Relaxed point defects in RbSiTe2 (Fmm2)

Each is one defect in a periodic cell, named by the atoms that it adds and removes. Nearby atoms may have rearranged, and its site needn't be the most stable one. Unless it was free, the lattice is the bulk crystal's, which may come from another functional.

One Rb vacancy (Rb11Si12Te24, charge -1), relaxed in r2SCAN:
47
Lattice="7.1489 -7.0935 0 7.1489 7.0935 0 0 -7.0935 19.5119" pbc="T T T"
Rb 8.766 0.001 0.5
Si 12.929 -0.005 1.336
Si 1.093 0 1.379
Te 7.33 -2.479 2.802
Te 7.324 2.471 2.799
Rb 10.897 -3.732 3.03
Rb 3.745 -3.362 3.046
Te 11.572 0.009 3.363
Te 2.242 -0.001 3.516
Si 7.27 -1.241 4.886
Si 7.278 1.23 4.883
Te 5.308 -1.963 6.394
Te 5.327 1.954 6.404
Te 9.146 -1.97 6.483
Te 9.151 1.951 6.482
Rb 5.15 -7.106 6.985
Rb 9.279 -7.083 7.119
Si 5.98 -0.01 7.907
Si 8.429 -0.007 7.96
Te 7.161 -9.472 9.143
Te 7.154 -4.716 9.143
Rb 3.587 -3.553 9.699
Rb 10.741 -3.542 9.722
Te 4.646 -0.003 9.958
Te 9.698 -0.009 10.047
Si 7.154 -8.315 11.296
Si 7.16 -5.865 11.301
Te 5.251 -9.052 12.846
Te 9.072 -9.059 12.829
Te 5.253 -5.126 12.849
Te 9.084 -5.124 12.83
Rb 5.099 -0.013 13.621
Rb 9.256 0.005 13.714
Si 8.386 -7.09 14.32
Si 5.941 -7.091 14.352
Te 7.13 -11.806 15.691
Te 7.139 -2.38 15.694
Rb 3.577 -3.595 16.337
Rb 10.733 -3.5 16.317
Te 9.69 -7.094 16.381
Te 4.758 -7.08 16.471
Si 7.071 -12.962 17.854
Si 7.063 -1.229 17.86
Te 12.242 -9.047 19.339
Te 12.255 -5.147 19.338
Te 8.971 -12.247 19.389
Te 8.974 -1.938 19.385

One Si vacancy (Rb12Si11Te24, charge +2), loosely relaxed in r2SCAN:
47
Lattice="7.1489 -7.0935 0 7.1489 7.0935 0 0 -7.0935 19.5119" pbc="T T T"
Rb 5.118 0.105 0.603
Rb 9.234 0.174 0.645
Si 13.082 0.261 1.341
Si 1.226 0.23 1.352
Te 7.229 -2.393 2.593
Te 7.197 2.376 2.816
Rb 10.861 -3.367 3.128
Rb 3.585 -3.35 3.196
Te 2.539 0.247 3.406
Te 11.781 0.235 3.397
Si 7.29 -1.395 4.803
Si 7.222 1.059 4.874
Te 9.24 -2.14 6.321
Te 5.481 -2.316 6.427
Te 5.25 1.623 6.416
Te 9.132 1.805 6.424
Rb 5.21 -7.336 6.927
Rb 2.277 -0.651 6.924
Si 8.517 -0.222 7.847
Si 6.078 -0.3 7.892
Te 7.263 -9.935 9.181
Rb 10.835 -3.933 9.455
Rb 3.835 -3.957 9.817
Te 9.852 -0.378 9.903
Te 4.845 -0.398 10.018
Te 7.49 -6.252 10.208
Si 7.178 -8.58 11.182
Te 5.097 -8.876 12.642
Te 7.925 -4.834 12.575
Te 9.069 -8.836 12.855
Rb 8.952 0.299 13.413
Te 5.321 -4.772 13.518
Rb 12.124 -6.741 13.697
Si 8.085 -7.058 14.33
Si 5.704 -7.113 14.381
Te 7.096 -2.066 15.633
Te 7.099 -11.489 15.68
Te 4.214 -6.923 16.296
Te 9.43 -6.65 16.28
Rb 10.669 -3.321 16.387
Rb 3.434 -3.131 16.466
Si 7.149 -12.693 17.823
Si 7.169 -0.951 17.815
Te 5.229 -11.97 19.346
Te 9.087 -12.013 19.347
Te 1.875 -8.855 19.389
Te 12.415 -8.8 19.35

One Si vacancy (Rb12Si11Te24, charge -2), loosely relaxed in r2SCAN:
47
Lattice="7.1489 -7.0935 0 7.1489 7.0935 0 0 -7.0935 19.5119" pbc="T T T"
Te 1.929 -1.919 0.018
Te 12.371 -1.915 0.02
Rb 5.093 0.03 0.381
Rb 9.22 0.049 0.408
Si 1.23 0.047 1.488
Si 13.075 0.047 1.491
Te 7.153 -2.387 2.54
Te 7.142 2.284 2.695
Rb 3.532 -3.502 3.224
Rb 10.762 -3.502 3.205
Te 2.55 0.075 3.541
Te 11.754 0.076 3.546
Si 7.149 -1.375 4.764
Si 7.149 1.068 4.83
Te 5.264 -2.205 6.295
Te 9.042 -2.193 6.292
Te 5.212 1.743 6.357
Te 9.084 1.753 6.354
Rb 5.092 -7.567 7.173
Rb 9.23 -7.574 7.167
Si 5.933 -0.246 7.813
Si 8.366 -0.237 7.808
Te 7.164 -9.882 9.211
Te 7.185 -5.724 9.524
Rb 3.743 -3.99 9.92
Te 4.672 -0.388 9.895
Te 9.646 -0.382 9.881
Rb 10.617 -3.983 9.957
Si 7.158 -7.906 10.726
Te 5.263 -8.279 12.413
Te 8.986 -8.335 12.474
Te 4.905 -4.296 13.235
Te 9.394 -4.331 13.237
Rb 2.121 -7.005 13.705
Rb 12.135 -7.037 13.733
Si 5.919 -6.4 14.081
Si 8.354 -6.414 14.097
Te 7.135 -11.776 15.802
Te 7.147 -2.287 15.835
Te 4.822 -7.081 16.233
Te 9.413 -7.1 16.267
Rb 3.529 -3.516 16.391
Rb 10.74 -3.523 16.381
Si 7.151 -12.925 17.941
Si 7.148 -1.177 17.965
Te 5.234 -12.194 19.496
Te 9.078 -12.2 19.487

One Si vacancy (Rb12Si11Te24, charge -4), relaxed in r2SCAN:
47
Lattice="7.1489 -7.0935 0 7.1489 7.0935 0 0 -7.0935 19.5119" pbc="T T T"
Te 8.921 -5.119 0.037
Te 12.252 1.958 0.041
Te 9.028 5.101 0.015
Rb 9.086 -0.004 0.227
Rb 4.981 0.043 0.648
Si 1.138 -0.032 1.465
Si 12.988 -0.03 1.457
Te 7.217 -2.265 2.635
Te 7.202 2.412 2.623
Rb 3.662 -3.563 3.27
Rb 10.733 -3.592 3.263
Te 11.703 -0.078 3.532
Te 2.446 -0.036 3.539
Si 7.242 -1.104 4.807
Si 7.252 1.316 4.82
Te 5.326 -1.879 6.304
Te 9.172 -1.868 6.296
Te 9.152 2.118 6.337
Te 5.357 2.09 6.369
Rb 5.201 -6.928 7.145
Rb 9.407 -6.904 7.182
Si 6.058 0.072 7.824
Si 8.507 0.101 7.808
Te 7.337 -4.641 8.909
Te 7.407 -8.944 9.119
Te 9.78 0.037 9.877
Te 4.795 0.107 9.915
Rb 10.973 -3.44 9.985
Rb 3.63 -3.484 10.216
Si 6.917 -6.718 10.479
Te 8.962 -6.091 12.151
Te 4.694 -8.977 13.005
Te 8.871 -9.872 13.359
Te 5.227 -4.88 13.368
Rb 4.822 -0.712 13.553
Rb 2.07 -6.671 13.666
Si 8.189 -7.576 14.09
Si 5.819 -7.149 14.285
Te 7.151 -11.762 15.84
Te 7.119 -2.407 15.824
Rb 10.723 -3.506 15.939
Te 9.547 -6.989 16.153
Rb 3.597 -3.655 16.386
Te 4.926 -7.208 16.659
Si 7.022 -12.969 17.946
Si 7.136 -1.22 17.941
Te 5.198 -2.005 19.483

One Si vacancy (Rb12Si11Te24, charge +1, atomic moments summing to 0.6 μB), loosely relaxed in r2SCAN:
47
Lattice="7.1489 -7.0935 0 7.1489 7.0935 0 0 -7.0935 19.5119" pbc="T T T"
Rb 5.104 0.095 0.567
Rb 9.221 0.101 0.564
Si 1.218 0.204 1.368
Si 13.069 0.192 1.357
Te 7.232 -2.42 2.591
Te 7.203 2.338 2.788
Rb 10.866 -3.411 3.14
Rb 3.578 -3.384 3.181
Te 2.522 0.206 3.433
Te 11.75 0.184 3.407
Si 7.276 -1.404 4.796
Si 7.226 1.049 4.864
Te 9.205 -2.17 6.328
Te 5.45 -2.313 6.388
Te 5.263 1.638 6.404
Te 9.126 1.794 6.423
Rb 5.163 -7.33 6.946
Rb 2.273 -0.571 6.994
Si 8.483 -0.235 7.841
Si 6.047 -0.312 7.874
Te 7.218 -9.802 9.146
Rb 10.894 -3.939 9.63
Rb 3.711 -3.94 9.875
Te 9.8 -0.388 9.898
Te 4.809 -0.408 9.985
Te 7.587 -6.078 10.275
Si 7.155 -8.429 11.159
Te 5.084 -8.682 12.615
Te 8.396 -4.824 12.653
Te 8.936 -8.861 12.899
Te 5.124 -4.587 13.269
Rb 1.881 -6.766 13.532
Rb 12.115 -6.888 13.687
Si 8.072 -6.904 14.27
Si 5.684 -6.817 14.293
Te 7.088 -11.56 15.697
Te 7.124 -2.143 15.672
Te 4.38 -6.981 16.343
Te 9.429 -6.713 16.275
Rb 10.693 -3.345 16.324
Rb 3.503 -3.29 16.4
Si 7.142 -12.75 17.835
Si 7.167 -1.011 17.836
Te 5.203 -12.054 19.359
Te 9.067 -12.036 19.37
Te 1.905 -8.863 19.4
Te 12.4 -8.868 19.37

One Si vacancy (Rb12Si11Te24, charge -1, atomic moments summing to 0.5 μB), loosely relaxed in r2SCAN:
47
Lattice="7.1489 -7.0935 0 7.1489 7.0935 0 0 -7.0935 19.5119" pbc="T T T"
Te 1.9 -1.885 0.024
Te 12.392 -1.884 0.028
Rb 5.089 0.021 0.473
Rb 9.205 0.025 0.482
Si 1.225 0.112 1.468
Si 13.068 0.113 1.471
Te 7.152 -2.439 2.592
Te 7.147 2.243 2.745
Rb 3.498 -3.476 3.266
Rb 10.797 -3.476 3.251
Te 2.536 0.137 3.522
Te 11.763 0.138 3.529
Si 7.151 -1.434 4.816
Si 7.148 1.015 4.871
Te 5.269 -2.252 6.362
Te 9.032 -2.252 6.363
Te 5.21 1.702 6.392
Te 9.087 1.702 6.389
Rb 5.078 -7.589 7.138
Rb 9.236 -7.587 7.131
Si 5.938 -0.274 7.847
Si 8.365 -0.273 7.846
Te 7.169 -9.9 9.237
Te 7.164 -5.752 9.489
Rb 3.729 -3.985 9.863
Rb 10.613 -3.981 9.896
Te 4.691 -0.381 9.938
Te 9.622 -0.381 9.932
Si 7.163 -7.912 10.708
Te 5.278 -8.308 12.436
Te 9.016 -8.321 12.468
Te 5.413 -4.278 13.127
Te 8.869 -4.286 13.127
Rb 5.1 -0.035 13.685
Rb 9.184 -0.023 13.662
Si 5.946 -6.525 14.133
Si 8.334 -6.526 14.142
Te 7.142 -11.764 15.761
Te 7.144 -2.274 15.892
Te 4.693 -6.983 16.223
Te 9.575 -6.985 16.241
Rb 10.73 -3.453 16.244
Rb 3.548 -3.451 16.254
Si 7.144 -12.876 17.937
Si 7.145 -1.121 18
Te 5.211 -12.138 19.449
Te 9.081 -12.14 19.446

One Te vacancy (Rb12Si12Te23, charge -1, atomic moments summing to 0.5 μB), loosely relaxed in r2SCAN:
47
Lattice="7.1489 -7.0935 0 7.1489 7.0935 0 0 -7.0935 19.5119" pbc="T T T"
Rb 5.183 -0.097 0.616
Rb 9.278 0.011 0.69
Si 1.281 0.02 1.312
Si 13.134 0.036 1.369
Te 7.323 -2.51 2.646
Te 7.171 2.339 2.688
Rb 3.653 -3.568 3.315
Rb 10.866 -3.531 3.333
Te 2.622 0.047 3.352
Te 11.918 0.01 3.486
Si 7.223 -1.362 4.829
Si 7.253 1.068 4.812
Te 9.275 -1.873 6.337
Te 5.188 1.552 6.298
Te 9.02 2.135 6.535
Te 5.456 -2.506 6.567
Rb 2.244 -0.789 6.85
Rb 5.122 -6.607 7.22
Si 5.987 -0.319 7.85
Si 8.406 -0.011 7.862
Te 7.004 -9.195 9.203
Rb 10.839 -3.687 9.586
Te 4.646 -0.193 9.912
Rb 3.188 -3.621 9.956
Te 9.65 -0.151 9.977
Si 7.026 -5.592 11.175
Si 7.015 -8.039 11.387
Te 8.976 -5.028 12.841
Te 5.119 -8.915 12.898
Te 8.914 -8.931 12.916
Te 5.152 -4.982 12.919
Rb 12.109 -7.079 13.601
Rb 9.154 0.062 13.616
Si 5.828 -6.95 14.383
Si 8.273 -6.938 14.377
Te 7.102 -11.78 15.671
Te 7.11 -2.342 15.672
Rb 10.698 -3.474 16.163
Rb 3.519 -3.449 16.208
Te 4.569 -6.991 16.482
Te 9.548 -6.984 16.475
Si 7.165 -12.942 17.824
Si 7.146 -1.201 17.831
Te 1.965 -5.124 19.322
Te 9.079 -1.963 19.349
Te 5.264 -12.198 19.383
Te 5.254 -1.929 19.403

One interstitial Rb atom (Rb13Si12Te24, charge +1), loosely relaxed in r2SCAN:
49
Lattice="7.1489 -7.0935 0 7.1489 7.0935 0 0 -7.0935 19.5119" pbc="T T T"
Rb 5.133 -0.176 0.521
Rb 9.247 -0.182 0.528
Si 1.263 -0.164 1.382
Si 13.113 -0.169 1.377
Te 7.171 2.213 2.54
Te 7.172 -2.493 2.7
Rb 3.751 -3.793 3.126
Rb 10.607 -3.788 3.115
Te 2.58 -0.231 3.465
Te 11.795 -0.223 3.461
Si 7.173 1.104 4.73
Si 7.171 -1.324 4.841
Rb 7.179 4.851 5.119
Te 5.254 1.93 6.236
Te 9.085 1.93 6.242
Te 5.217 -1.944 6.383
Te 9.123 -1.94 6.386
Rb 5.04 -6.644 7.298
Rb 9.281 -6.628 7.284
Si 5.947 0.039 7.838
Si 8.382 0.042 7.843
Te 7.166 -9.226 9.041
Te 7.159 -4.396 9.312
Rb 3.547 -3.356 9.793
Rb 10.774 -3.358 9.806
Te 4.696 0.184 9.917
Te 9.622 0.182 9.928
Si 7.163 -8.162 11.267
Si 7.166 -5.709 11.376
Te 5.269 -8.985 12.793
Te 9.054 -8.983 12.798
Te 5.223 -5.068 12.909
Te 9.101 -5.067 12.916
Rb 5.115 -0.024 13.631
Rb 9.217 -0.012 13.625
Si 5.939 -7.066 14.348
Si 8.385 -7.063 14.354
Te 7.189 -2.441 15.678
Te 7.181 -11.844 15.77
Rb 10.753 -3.619 16.233
Rb 3.621 -3.607 16.254
Te 4.636 -7.153 16.404
Te 9.682 -7.158 16.415
Si 7.189 -1.327 17.841
Si 7.191 -13.064 17.881
Te 1.957 -5.269 19.445
Te 12.417 -5.273 19.439
Te 5.277 -2.104 19.378
Te 9.102 -2.097 19.381

One interstitial Si atom (Rb12Si13Te24, charge +2), relaxed in r2SCAN:
49
Lattice="7.1489 -7.0935 0 7.1489 7.0935 0 0 -7.0935 19.5119" pbc="T T T"
Rb 9.275 0.652 0.592
Si 1.499 -0.015 1.246
Si 13.337 -0.009 1.431
Si 5.101 0.166 1.687
Te 6.645 -1.805 2.665
Te 6.472 2.234 2.674
Rb 10.305 -3.22 3.149
Te 2.962 0.077 3.304
Rb 3.517 -3.631 3.405
Te 12.1 0.027 3.542
Si 6.848 -1.007 5.03
Si 6.742 1.404 5.012
Te 8.876 -1.717 6.348
Te 8.726 2.239 6.332
Te 5.015 -1.869 6.532
Te 4.832 2.106 6.485
Rb 8.99 -7.114 7.244
Rb 4.931 -7.011 7.291
Si 8.139 0.245 7.875
Si 5.684 0.178 7.981
Te 7.045 -9.539 9.207
Te 7.07 -4.69 9.264
Rb 10.521 -3.369 9.849
Rb 3.569 -3.396 9.94
Te 9.463 0.223 9.899
Te 4.458 0.187 10.065
Si 7.051 -8.388 11.358
Si 7.091 -5.931 11.375
Te 5.104 -9.087 12.868
Te 9.016 -5.266 12.931
Te 5.2 -5.155 12.919
Te 8.902 -9.198 12.954
Rb 9.14 0.044 13.551
Rb 5.033 -0.136 13.688
Si 5.799 -7.158 14.389
Si 8.252 -7.208 14.411
Te 7.189 -11.82 15.728
Te 7.22 -2.412 15.725
Rb 10.649 -3.696 16.001
Rb 3.779 -3.629 16.219
Te 4.477 -7.192 16.442
Te 9.571 -7.253 16.503
Si 7.315 -13.019 17.853
Si 7.304 -1.285 17.877
Rb 6.878 -9.105 18.239
Te 2.162 -5.153 19.297
Te 2.153 -9.112 19.359
Te 5.457 -12.245 19.466
Te 5.41 -1.935 19.48

One interstitial Si atom (Rb12Si13Te24, charge -2), loosely relaxed in r2SCAN:
49
Lattice="7.1489 -7.0935 0 7.1489 7.0935 0 0 -7.0935 19.5119" pbc="T T T"
Te 5.586 5.016 0.011
Te 3.462 2.285 0.155
Rb 9.177 -1.353 0.445
Rb 5.584 -0.551 0.626
Si 7.264 -5.612 1.05
Si 2.163 0.447 1.221
Si 12.53 0.106 1.331
Te 7.067 -3.55 2.526
Te 7.097 2.121 2.725
Rb 3.346 -3.87 2.877
Te 3.043 -0.362 3.389
Te 11.262 -0.293 3.387
Rb 10.785 -3.855 3.592
Si 7.094 -1.325 4.781
Si 7.144 1.116 4.95
Te 9.039 -1.966 6.447
Te 5.193 -1.929 6.485
Te 9.096 1.98 6.453
Te 5.267 2.008 6.553
Rb 5.009 -7.104 6.981
Rb 9.277 -7.067 6.987
Si 8.378 0.007 7.915
Si 5.94 -0.006 7.962
Te 7.114 -4.743 9.033
Te 7.101 -9.448 9.097
Rb 3.555 -3.507 9.608
Rb 10.65 -3.54 9.626
Te 9.653 0.007 10.017
Te 4.671 0.021 10.074
Si 7.099 -5.856 11.207
Si 7.058 -8.305 11.253
Te 5.223 -5.014 12.742
Te 8.957 -9.081 12.809
Te 5.085 -8.968 12.759
Te 9.008 -5.123 12.751
Rb 1.964 -6.575 13.735
Rb 12.175 -6.722 13.78
Si 8.266 -7.07 14.239
Si 5.839 -7.003 14.228
Te 7.107 -1.984 15.651
Rb 10.611 -3.275 16.118
Te 7.132 -11.392 16.262
Te 4.654 -6.883 16.339
Te 9.464 -6.881 16.364
Rb 3.685 -3.33 16.375
Si 7.135 -0.905 17.887
Si 6.667 -12.775 18.265
Te 2.164 -8.634 19.103
Te 11.349 -5.484 19.068

One interstitial Si atom (Rb12Si13Te24, charge -4), relaxed in r2SCAN:
49
Lattice="7.1489 -7.0935 0 7.1489 7.0935 0 0 -7.0935 19.5119" pbc="T T T"
Rb 9.221 -0.349 0.667
Rb 5.169 -0.082 0.698
Si 1.232 0.168 1.239
Si 13.089 0.107 1.578
Te 7.161 -2.847 2.532
Rb 3.375 -3.477 2.943
Te 7.242 1.777 2.916
Te 2.573 0.148 3.293
Rb 11.232 -3.525 3.51
Te 10.774 0.057 3.841
Si 7.429 -1.629 4.666
Si 8.49 0.561 4.902
Te 5.201 -1.946 6.003
Te 1.929 -4.138 6.162
Si 6.728 3.955 6.291
Te 8.946 -2.764 6.437
Te 5.145 1.896 6.614
Rb 9.224 -7.068 7.021
Rb 5.027 -6.857 7.079
Si 8.414 -0.366 7.283
Si 6.059 -0.231 7.711
Te 7.028 -9.356 8.766
Te 7.185 -4.682 9.328
Te 9.583 -0.078 9.51
Rb 3.364 -3.632 9.562
Rb 10.857 -3.653 9.715
Te 4.876 -0.359 9.911
Si 7.167 -8.231 11.362
Si 7.105 -5.771 11.523
Te 5.164 -8.835 12.998
Te 9.048 -4.856 13.015
Te 5.117 -4.839 12.974
Te 9.066 -8.863 13.154
Rb 9.154 0.107 13.344
Rb 12.126 -6.981 13.59
Si 5.853 -6.833 14.407
Si 8.294 -6.838 14.458
Te 7.114 -11.796 15.617
Te 7.129 -2.223 15.658
Rb 10.778 -3.325 16.226
Rb 3.515 -3.282 16.265
Te 4.602 -6.832 16.527
Te 9.503 -6.766 16.609
Si 7.123 -12.912 17.825
Si 7.163 -1.155 17.874
Te 9.107 -12.085 19.194
Te 2.026 -8.935 19.289
Te 12.341 -5.159 19.326
Te 5.371 -1.949 19.499

One interstitial Si atom (Rb12Si13Te24, charge +1, atomic moments summing to 0.5 μB), relaxed in r2SCAN:
49
Lattice="7.1489 -7.0935 0 7.1489 7.0935 0 0 -7.0935 19.5119" pbc="T T T"
Rb 9.26 0.409 0.64
Si 13.162 0.086 1.35
Si 1.346 0.086 1.359
Si 5.437 0.174 1.734
Te 6.894 -1.927 2.704
Te 6.831 2.287 2.735
Rb 10.562 -3.248 3.111
Rb 3.502 -3.533 3.217
Te 3.268 0.144 3.172
Te 11.957 0.14 3.497
Si 6.966 -1.066 5.037
Si 6.935 1.353 5.035
Te 8.938 -1.839 6.423
Te 8.92 2.113 6.41
Te 5.078 -1.88 6.508
Te 5.028 2.103 6.508
Rb 9.073 -7.031 7.135
Rb 4.95 -7.011 7.215
Si 8.229 0.14 7.933
Si 5.771 0.126 7.983
Te 7.051 -9.471 9.162
Te 7.054 -4.684 9.26
Rb 3.508 -3.457 9.866
Rb 10.562 -3.448 9.851
Te 4.486 0.113 10.043
Te 9.531 0.122 9.979
Si 7.04 -8.362 11.335
Si 7.054 -5.911 11.377
Te 5.107 -9.111 12.842
Te 8.912 -9.163 12.903
Te 5.146 -5.176 12.918
Te 8.958 -5.228 12.952
Rb 9.097 0.01 13.624
Rb 4.985 -0.086 13.69
Si 5.775 -7.185 14.371
Si 8.226 -7.212 14.394
Te 7.083 -11.797 15.708
Te 7.103 -2.342 15.758
Rb 10.509 -3.701 16.155
Rb 3.715 -3.681 16.292
Te 4.45 -7.237 16.42
Te 9.536 -7.289 16.479
Si 7.107 -12.952 17.881
Si 7.101 -1.204 17.928
Rb 6.844 -9.086 18.28
Te 9.085 -12.156 19.314
Te 5.182 -12.123 19.373
Te 12.308 -8.996 19.447
Te 9.097 -1.899 19.378

One interstitial Si atom (Rb12Si13Te24, charge -3, atomic moments summing to 0.5 μB), loosely relaxed in r2SCAN:
49
Lattice="7.1489 -7.0935 0 7.1489 7.0935 0 0 -7.0935 19.5119" pbc="T T T"
Rb 9.197 -0.273 0.65
Rb 5.176 -0.109 0.742
Si 1.218 0.119 1.204
Si 13.082 0.06 1.534
Te 7.19 -2.894 2.523
Rb 3.352 -3.505 3.003
Te 7.232 1.851 3.075
Te 2.516 0.102 3.284
Rb 11.119 -3.542 3.483
Te 10.795 0.104 3.872
Si 7.43 -1.66 4.641
Si 8.481 0.467 4.86
Te 5.182 -1.819 5.924
Te 1.996 -3.898 6.331
Si 6.808 4.057 6.33
Te 8.915 -2.698 6.501
Te 5.141 2.106 6.733
Rb 9.24 -7.117 7.028
Rb 5.075 -6.897 7.044
Si 8.372 -0.28 7.247
Si 6.032 -0.119 7.647
Te 7.079 -9.244 9.133
Te 7.206 -4.642 9.29
Te 9.55 0.03 9.449
Rb 3.439 -3.582 9.647
Rb 10.804 -3.583 9.775
Te 4.875 -0.282 9.849
Si 7.118 -8.209 11.425
Si 7.089 -5.762 11.448
Te 9.034 -4.964 12.949
Te 5.157 -8.889 12.993
Te 5.147 -4.92 12.954
Te 9.054 -8.951 13.057
Rb 9.157 0.104 13.338
Rb 12.148 -7.035 13.536
Si 5.867 -6.896 14.431
Si 8.307 -6.932 14.426
Te 7.117 -11.825 15.588
Te 7.141 -2.272 15.613
Rb 10.772 -3.381 16.247
Rb 3.535 -3.345 16.269
Te 4.604 -6.89 16.522
Te 9.565 -6.857 16.524
Si 7.119 -12.956 17.79
Si 7.16 -1.203 17.834
Te 1.957 -5.047 19.162
Te 2.024 -8.982 19.258
Te 12.345 -5.19 19.296
Te 5.352 -1.985 19.448

One interstitial Te atom (Rb12Si12Te25, charge +2), relaxed in r2SCAN:
49
Lattice="7.1489 -7.0935 0 7.1489 7.0935 0 0 -7.0935 19.5119" pbc="T T T"
Rb 5.07 0.012 0.326
Rb 9.229 0.012 0.319
Si 1.192 -0.096 1.231
Si 13.062 -0.089 1.235
Te 7.146 -1.992 2.627
Te 7.221 2.332 2.763
Rb 3.999 -3.695 3.344
Rb 10.3 -3.706 3.322
Te 11.836 -0.25 3.431
Te 2.365 -0.283 3.46
Te 7.118 5.061 3.682
Si 7.166 -1.092 4.904
Si 7.177 1.315 5.055
Te 5.241 -1.859 6.374
Te 9.091 -1.867 6.373
Te 5.208 2.099 6.41
Te 9.126 2.092 6.438
Rb 5.105 -7.14 7.321
Rb 9.216 -7.13 7.342
Si 5.935 0.093 7.9
Si 8.391 0.083 7.909
Te 7.155 -9.556 9.207
Te 7.15 -4.678 9.168
Rb 3.611 -3.524 9.869
Rb 10.695 -3.525 9.872
Te 4.675 0.043 9.963
Te 9.648 0.03 9.973
Si 7.15 -8.335 11.325
Si 7.149 -5.873 11.307
Te 5.237 -9.052 12.871
Te 9.06 -9.065 12.87
Te 5.249 -5.12 12.857
Te 9.057 -5.135 12.852
Rb 5.111 0.04 13.597
Rb 9.19 0.064 13.601
Si 5.927 -7.083 14.342
Si 8.376 -7.093 14.341
Te 7.153 -2.377 15.629
Te 7.15 -11.751 15.755
Rb 3.583 -3.539 16.065
Rb 10.716 -3.539 16.052
Te 4.583 -7.082 16.378
Te 9.722 -7.089 16.375
Si 7.142 -12.97 17.844
Si 7.146 -1.249 17.774
Te 5.219 -2.039 19.306
Te 9.062 -2.05 19.322
Te 5.221 -12.223 19.431
Te 9.064 -12.235 19.442

One interstitial Te atom (Rb12Si12Te25, charge -2), loosely relaxed in r2SCAN:
49
Lattice="7.1489 -7.0935 0 7.1489 7.0935 0 0 -7.0935 19.5119" pbc="T T T"
Rb 5.136 -0.18 0.625
Rb 9.253 -0.101 0.6
Si 1.268 0.405 1.332
Si 13.095 0.412 1.337
Te 7.261 -2.59 2.639
Te 7.177 1.96 2.67
Te 2.69 0.621 3.297
Te 11.681 0.639 3.304
Rb 2.914 -3.072 3.55
Rb 11.42 -3.073 3.519
Si 7.218 -1.553 4.839
Si 7.184 0.897 4.879
Te 7.164 4.873 5.616
Te 5.285 -2.377 6.328
Te 9.142 -2.338 6.362
Te 5.322 1.625 6.458
Te 9.001 1.663 6.492
Rb 5.128 -6.826 7.001
Rb 9.178 -6.825 7.005
Si 5.945 -0.412 7.84
Si 8.402 -0.391 7.861
Te 7.146 -9.256 8.728
Te 7.136 -4.64 9.319
Rb 3.293 -3.697 9.683
Rb 10.989 -3.704 9.66
Te 4.649 -0.293 9.919
Te 9.666 -0.274 9.958
Si 7.14 -8.456 11.21
Si 7.147 -5.968 11.371
Te 5.221 -9.097 12.924
Te 9.072 -9.11 12.912
Te 5.244 -5.164 12.936
Te 9.069 -5.174 12.919
Rb 5.071 -0.123 13.561
Rb 9.248 -0.098 13.595
Si 5.934 -7.154 14.391
Si 8.381 -7.16 14.377
Te 7.159 -11.827 15.47
Te 7.17 -2.349 15.807
Rb 3.609 -3.563 16.118
Rb 10.733 -3.566 16.098
Te 4.669 -7.118 16.496
Te 9.663 -7.118 16.472
Si 7.17 -12.816 17.707
Si 7.175 -1.065 17.894
Te 5.259 -11.969 19.179
Te 9.089 -11.974 19.171
Te 1.916 -8.799 19.493
Te 12.444 -8.795 19.506

One interstitial Te atom (Rb12Si12Te25, charge +1, atomic moments summing to 0.6 μB), loosely relaxed in r2SCAN:
49
Lattice="7.1489 -7.0935 0 7.1489 7.0935 0 0 -7.0935 19.5119" pbc="T T T"
Rb 9.225 -0.05 0.363
Rb 5.02 0.011 0.475
Si 1.184 -0.061 1.346
Si 13.062 -0.047 1.312
Te 7.155 -2.139 2.652
Te 7.349 2.247 2.717
Rb 10.476 -3.557 3.229
Rb 3.765 -3.452 3.281
Te 2.485 0.003 3.44
Te 11.767 0.043 3.435
Te 6.771 4.894 3.657
Si 7.199 -1.171 4.895
Si 7.236 1.243 5.001
Te 5.275 -1.905 6.392
Te 9.111 -1.926 6.403
Te 9.162 2.032 6.429
Te 5.276 2.063 6.366
Rb 5.133 -7.157 7.199
Rb 9.23 -7.112 7.189
Si 5.961 0.077 7.871
Si 8.415 0.051 7.905
Te 7.161 -9.526 9.187
Te 7.151 -4.705 9.159
Rb 3.624 -3.493 9.808
Rb 10.696 -3.5 9.818
Te 4.67 0.081 9.927
Te 9.685 0.05 9.972
Si 7.153 -8.334 11.32
Si 7.149 -5.876 11.308
Te 9.066 -5.131 12.839
Te 5.248 -9.061 12.875
Te 9.064 -9.068 12.864
Te 5.244 -5.125 12.856
Rb 5.108 -0.021 13.595
Rb 9.207 -0.011 13.631
Si 5.937 -7.086 14.346
Si 8.383 -7.089 14.332
Te 7.14 -11.828 15.703
Te 7.141 -2.427 15.697
Rb 3.539 -3.554 16.168
Rb 10.739 -3.533 16.171
Te 4.635 -7.08 16.41
Te 9.712 -7.081 16.375
Si 7.122 -12.992 17.84
Si 7.121 -1.262 17.833
Te 9.03 -12.259 19.405
Te 12.356 -5.136 19.39
Te 5.185 -2.012 19.369
Te 9.021 -2.038 19.402
